Relaxed structures: RaSr2S3

In RaSr2S3, a fraction x of the Ra atoms was replaced by Ba. Every composition used one cell of 12 atoms with 2 of these sites, and the atoms and the lattice relaxed.

BaRaSr4S6 (C2/m), relaxed in PBEsol:
{"group": "C2/m", "cell": {"a": 22.561, "b": 4.322, "c": 7.489, "beta": 109.39}, "sites": [["Ba", "2a", 0, 0, 0], ["Ra", "2d", 0, 0.5, 0.5], ["S", "4i", 0.0904, 0.5, 0.2527], ["S", "4i", 0.0921, 0, 0.7631], ["S", "4i", 0.2494, 0.5, 0.7478], ["Sr", "4i", 0.1702, 0, 0.5027], ["Sr", "4i", 0.171, 0.5, 0.0052]]}

BaRaSr4S6 (C2/m), relaxed in r2SCAN:
{"group": "C2/m", "cell": {"a": 22.855, "b": 4.378, "c": 7.586, "beta": 109.39}, "sites": [["Ba", "2a", 0, 0, 0], ["Ra", "2d", 0, 0.5, 0.5], ["S", "4i", 0.0906, 0.5, 0.253], ["S", "4i", 0.0922, 0, 0.7631], ["S", "4i", 0.2495, 0.5, 0.7479], ["Sr", "4i", 0.1703, 0, 0.5028], ["Sr", "4i", 0.171, 0.5, 0.0051]]}

BaSr2S3 (P-3m1), relaxed in HSE06:
{"group": "P-3m1", "cell": {"a": 4.352, "c": 10.687}, "sites": [["Ba", "1a", 0, 0, 0], ["S", "1b", 0, 0, 0.5], ["S", "2d", "1/3", "2/3", 0.8212], ["Sr", "2d", "1/3", "2/3", 0.3394]]}
